Relaxed structures from a DFT study of NH2 adsorbed on bare Si0.5Ge0.5(100), with buckled dimers (p(2×2))

They can include metastable forms and reference structures, such as a clean host or a free molecule. Learned potentials proposed many of the starting structures, and made any amorphous part.

A slab (Ge28H18NSi28, net moment 1 μB), relaxed in r2SCAN+rVV10 with the first 32 atoms held:
75
Lattice="11.0667 0 0 0 11.0667 0 0 0 27" pbc="T T F"
H 3.598 0.842 5.015
H 9.121 0.841 5.006
H 4.704 1.916 5.021
H 10.257 1.954 5.036
H 0.807 3.582 5.037
H 6.372 3.599 5.017
H 1.93 4.685 5.029
H 7.483 4.721 5.046
H 9.133 6.326 5.044
H 3.584 6.371 5
H 4.724 7.489 5.036
H 10.237 7.505 5.044
H 0.831 9.102 5.049
H 6.342 9.119 5.042
H 1.928 10.234 5.017
H 7.467 10.225 5.018
Ge 2.767 0 5.959
Ge 8.3 0 5.959
Si 0 2.767 5.959
Ge 5.533 2.767 5.959
Ge 2.767 5.533 5.959
Si 8.3 5.533 5.959
Si 0 8.3 5.959
Si 5.533 8.3 5.959
Si 1.383 1.383 7.343
Ge 6.917 1.383 7.343
Si 4.15 4.15 7.343
Ge 9.683 4.15 7.343
Si 1.383 6.917 7.343
Si 6.917 6.917 7.343
Ge 4.15 9.683 7.343
Ge 9.683 9.683 7.343
Si 2.712 2.822 8.672
Si 0.04 5.523 8.697
Ge 5.547 5.516 8.725
Ge 2.767 8.261 8.739
Si 8.249 8.318 8.688
Si 5.537 11.063 8.717
Ge 0.003 0.037 8.764
Ge 8.35 2.718 8.79
Ge 4.09 1.396 9.991
Ge 9.651 6.906 9.981
Si 1.409 9.68 10.047
Si 1.347 4.141 10.127
Si 6.954 4.137 10.064
Si 9.731 1.385 10.249
Ge 4.183 6.907 10.222
Ge 6.898 9.692 10.165
Si 2.729 0 11.364
Ge 5.531 2.774 11.409
Si 8.278 5.54 11.367
Ge 11.023 8.348 11.374
Si 0.051 2.772 11.584
Ge 2.735 5.484 11.602
Si 5.559 8.302 11.626
Ge 8.342 11.046 11.656
Si 1.489 1.339 12.845
Si 4.107 9.768 12.82
Ge 9.602 4.179 12.888
Si 7.04 6.906 12.868
Ge 6.98 1.521 13.032
Ge 4.085 4.016 13.04
Ge 1.388 7.026 12.962
Si 9.694 9.532 12.953
Si 4.842 0.747 13.654
Si 6.203 4.868 13.654
Si 10.329 6.297 13.664
Si 0.348 10.722 14.04
Ge 2.209 9.023 14.122
Ge 3.107 2.235 14.51
Ge 7.888 3.309 14.545
Ge 8.668 7.874 14.473
N 10.891 0.253 15.561
H 0.401 0.887 16.094
H 10.298 10.764 16.159

A slab (Ge28H18NSi28, net moment 1 μB), relaxed in r2SCAN+rVV10 with the first 32 atoms held:
75
Lattice="11.0667 0 0 0 11.0667 0 0 0 27" pbc="T T F"
H 3.598 0.842 5.015
H 9.121 0.841 5.006
H 4.704 1.916 5.021
H 10.257 1.954 5.036
H 0.807 3.582 5.037
H 6.372 3.599 5.017
H 1.93 4.685 5.029
H 7.483 4.721 5.046
H 9.133 6.326 5.044
H 3.584 6.371 5
H 4.724 7.489 5.036
H 10.237 7.505 5.044
H 0.831 9.102 5.049
H 6.342 9.119 5.042
H 1.928 10.234 5.017
H 7.467 10.225 5.018
Ge 2.767 0 5.959
Ge 8.3 0 5.959
Si 0 2.767 5.959
Ge 5.533 2.767 5.959
Ge 2.767 5.533 5.959
Si 8.3 5.533 5.959
Si 0 8.3 5.959
Si 5.533 8.3 5.959
Si 1.383 1.383 7.343
Ge 6.917 1.383 7.343
Si 4.15 4.15 7.343
Ge 9.683 4.15 7.343
Si 1.383 6.917 7.343
Si 6.917 6.917 7.343
Ge 4.15 9.683 7.343
Ge 9.683 9.683 7.343
Si 2.716 2.822 8.673
Si 0.04 5.525 8.703
Ge 5.54 5.523 8.724
Ge 2.774 8.254 8.743
Si 8.244 8.319 8.686
Si 5.538 11.059 8.712
Ge 0.009 0.029 8.766
Ge 8.347 2.724 8.786
Ge 4.098 1.39 9.984
Ge 9.633 6.901 9.983
Si 6.943 4.137 10.055
Si 1.361 4.152 10.13
Si 1.414 9.672 10.055
Si 9.733 1.387 10.233
Ge 4.183 6.906 10.24
Ge 6.886 9.683 10.165
Ge 5.502 2.796 11.384
Si 8.237 5.554 11.363
Ge 11.043 8.314 11.39
Si 2.76 11.048 11.369
Si 0.058 2.763 11.564
Ge 2.733 5.483 11.632
Si 5.55 8.318 11.649
Ge 8.352 11.045 11.63
Ge 9.659 4.234 12.842
Si 1.509 1.361 12.854
Si 7.031 6.904 12.865
Si 4.045 9.72 12.865
Ge 6.925 1.469 12.976
Ge 4.144 4.011 12.997
Ge 1.446 7.075 13.014
Si 9.665 9.539 12.981
Si 4.798 0.702 13.648
Si 0.666 10.391 13.613
Si 10.377 6.345 13.672
Si 5.918 5.218 14.081
Ge 7.721 3.463 14.17
Ge 3.133 2.257 14.511
Ge 8.659 7.87 14.475
Ge 2.382 8.869 14.496
N 5.409 5.816 15.606
H 5.981 6.468 16.121
H 4.829 5.261 16.217

A slab (Ge28H18NSi28, net moment 1 μB), relaxed in r2SCAN+rVV10 with the first 32 atoms held:
75
Lattice="11.0667 0 0 0 11.0667 0 0 0 27" pbc="T T F"
H 3.598 0.842 5.015
H 9.121 0.841 5.006
H 4.704 1.916 5.021
H 10.257 1.954 5.036
H 0.807 3.582 5.037
H 6.372 3.599 5.017
H 1.93 4.685 5.029
H 7.483 4.721 5.046
H 9.133 6.326 5.044
H 3.584 6.371 5
H 4.724 7.489 5.036
H 10.237 7.505 5.044
H 0.831 9.102 5.049
H 6.342 9.119 5.042
H 1.928 10.234 5.017
H 7.467 10.225 5.018
Ge 2.767 0 5.959
Ge 8.3 0 5.959
Si 0 2.767 5.959
Ge 5.533 2.767 5.959
Ge 2.767 5.533 5.959
Si 8.3 5.533 5.959
Si 0 8.3 5.959
Si 5.533 8.3 5.959
Si 1.383 1.383 7.343
Ge 6.917 1.383 7.343
Si 4.15 4.15 7.343
Ge 9.683 4.15 7.343
Si 1.383 6.917 7.343
Si 6.917 6.917 7.343
Ge 4.15 9.683 7.343
Ge 9.683 9.683 7.343
Si 2.713 2.821 8.67
Si 0.04 5.526 8.703
Ge 5.545 5.52 8.718
Ge 2.769 8.261 8.741
Si 8.24 8.325 8.689
Si 5.543 11.057 8.719
Ge 0.01 0.03 8.764
Ge 8.342 2.722 8.789
Ge 4.106 1.409 9.98
Ge 9.646 6.923 9.979
Si 1.351 4.136 10.13
Si 6.951 4.155 10.06
Si 1.428 9.693 10.058
Si 9.723 1.37 10.232
Ge 4.186 6.903 10.219
Ge 6.89 9.68 10.187
Ge 5.573 2.748 11.386
Si 8.283 5.55 11.366
Ge 0 8.323 11.39
Si 2.809 11.044 11.364
Si 0.023 2.767 11.563
Ge 2.722 5.495 11.602
Si 5.53 8.296 11.65
Ge 8.343 11.057 11.662
Si 1.438 1.296 12.809
Ge 9.589 4.168 12.883
Si 7.034 6.901 12.873
Si 4.046 9.718 12.859
Ge 6.913 1.498 12.987
Ge 4.128 4.041 12.99
Ge 1.421 7.044 13.008
Si 9.646 9.509 12.987
Si 6.253 4.841 13.649
Si 0.661 10.31 13.617
Si 10.367 6.266 13.67
Si 5.14 0.324 14.086
Ge 3.311 2.041 14.155
Ge 7.886 3.251 14.521
Ge 8.672 7.827 14.496
Ge 2.397 8.82 14.476
N 5.657 10.789 15.607
H 5.081 10.145 16.129
H 6.239 0.278 16.215

A slab (Ge28H18NSi28, net moment 1 μB), relaxed in r2SCAN+rVV10 with the first 32 atoms held:
75
Lattice="11.0667 0 0 0 11.0667 0 0 0 27" pbc="T T F"
H 3.598 0.842 5.015
H 9.121 0.841 5.006
H 4.704 1.916 5.021
H 10.257 1.954 5.036
H 0.807 3.582 5.037
H 6.372 3.599 5.017
H 1.93 4.685 5.029
H 7.483 4.721 5.046
H 9.133 6.326 5.044
H 3.584 6.371 5
H 4.724 7.489 5.036
H 10.237 7.505 5.044
H 0.831 9.102 5.049
H 6.342 9.119 5.042
H 1.928 10.234 5.017
H 7.467 10.225 5.018
Ge 2.767 0 5.959
Ge 8.3 0 5.959
Si 0 2.767 5.959
Ge 5.533 2.767 5.959
Ge 2.767 5.533 5.959
Si 8.3 5.533 5.959
Si 0 8.3 5.959
Si 5.533 8.3 5.959
Si 1.383 1.383 7.343
Ge 6.917 1.383 7.343
Si 4.15 4.15 7.343
Ge 9.683 4.15 7.343
Si 1.383 6.917 7.343
Si 6.917 6.917 7.343
Ge 4.15 9.683 7.343
Ge 9.683 9.683 7.343
Si 2.708 2.827 8.674
Si 0.045 5.521 8.703
Ge 5.547 5.517 8.724
Ge 2.765 8.26 8.742
Si 8.245 8.318 8.684
Si 5.537 11.064 8.72
Ge 0.008 0.034 8.759
Ge 8.347 2.722 8.787
Ge 4.099 1.414 9.988
Ge 9.654 6.921 9.973
Si 1.351 4.138 10.146
Si 6.965 4.154 10.065
Si 1.415 9.694 10.052
Si 9.735 1.381 10.229
Ge 4.173 6.891 10.221
Ge 6.888 9.676 10.168
Ge 5.551 2.781 11.408
Si 8.322 5.531 11.362
Ge 0.02 8.298 11.375
Si 2.771 11.061 11.368
Si 0.029 2.755 11.585
Ge 2.723 5.497 11.629
Si 5.522 8.307 11.628
Ge 8.334 11.058 11.63
Si 6.969 6.841 12.827
Si 1.496 1.346 12.853
Ge 9.599 4.18 12.875
Si 9.697 9.567 12.937
Si 4.031 9.704 12.862
Ge 6.957 1.49 13.026
Ge 4.062 3.987 13.044
Ge 1.371 7.051 12.972
Si 0.707 10.359 13.611
Si 4.834 0.668 13.652
Si 6.197 4.785 13.654
Si 10.665 5.926 14.111
Ge 8.853 7.648 14.119
Ge 3.123 2.194 14.532
Ge 7.905 3.262 14.524
Ge 2.379 8.808 14.475
N 0.106 5.346 15.642
H 10.594 4.71 16.17
H 0.681 5.914 16.246

A slab (Ge28H18NSi28, net moment 1 μB), relaxed in r2SCAN+rVV10 with the first 32 atoms held:
75
Lattice="11.0667 0 0 0 11.0667 0 0 0 27" pbc="T T F"
H 3.598 0.842 5.015
H 9.121 0.841 5.006
H 4.704 1.916 5.021
H 10.257 1.954 5.036
H 0.807 3.582 5.037
H 6.372 3.599 5.017
H 1.93 4.685 5.029
H 7.483 4.721 5.046
H 9.133 6.326 5.044
H 3.584 6.371 5
H 4.724 7.489 5.036
H 10.237 7.505 5.044
H 0.831 9.102 5.049
H 6.342 9.119 5.042
H 1.928 10.234 5.017
H 7.467 10.225 5.018
Ge 2.767 0 5.959
Ge 8.3 0 5.959
Si 0 2.767 5.959
Ge 5.533 2.767 5.959
Ge 2.767 5.533 5.959
Si 8.3 5.533 5.959
Si 0 8.3 5.959
Si 5.533 8.3 5.959
Si 1.383 1.383 7.343
Ge 6.917 1.383 7.343
Si 4.15 4.15 7.343
Ge 9.683 4.15 7.343
Si 1.383 6.917 7.343
Si 6.917 6.917 7.343
Ge 4.15 9.683 7.343
Ge 9.683 9.683 7.343
Si 2.707 2.827 8.665
Si 0.011 5.535 8.722
Ge 5.554 5.514 8.728
Ge 2.777 8.261 8.739
Si 8.259 8.3 8.695
Si 5.541 11.05 8.689
Ge 0.005 0.036 8.761
Ge 8.343 2.744 8.799
Ge 4.051 1.331 9.935
Si 1.392 9.658 10.041
Si 6.906 4.111 10.102
Si 1.36 4.164 10.125
Ge 9.55 6.84 10.062
Ge 6.928 9.72 10.133
Si 9.751 1.413 10.228
Ge 4.213 6.92 10.221
Ge 5.468 2.667 11.329
Ge 11.032 8.278 11.351
Si 2.72 11.033 11.362
Si 8.12 5.493 11.549
Ge 8.372 0.017 11.623
Si 0.062 2.795 11.576
Ge 2.758 5.507 11.594
Si 5.553 8.401 11.596
Si 4.057 9.765 12.836
Si 1.555 1.428 12.853
Ge 4.116 3.939 12.906
Ge 9.633 4.193 12.922
Si 7.163 7.234 12.896
Si 9.797 9.627 12.907
Ge 6.972 1.512 12.992
Ge 1.48 7.093 12.976
Si 4.848 0.725 13.623
Si 6.242 4.656 13.59
Si 10.439 6.312 13.613
Si 0.777 10.456 13.573
N 6.13 6.393 14.266
H 5.17 6.732 14.319
Ge 8.883 7.999 14.439
Ge 3.173 2.262 14.528
Ge 2.423 8.879 14.474
Ge 7.927 3.225 14.571
H 6.58 6.561 15.167
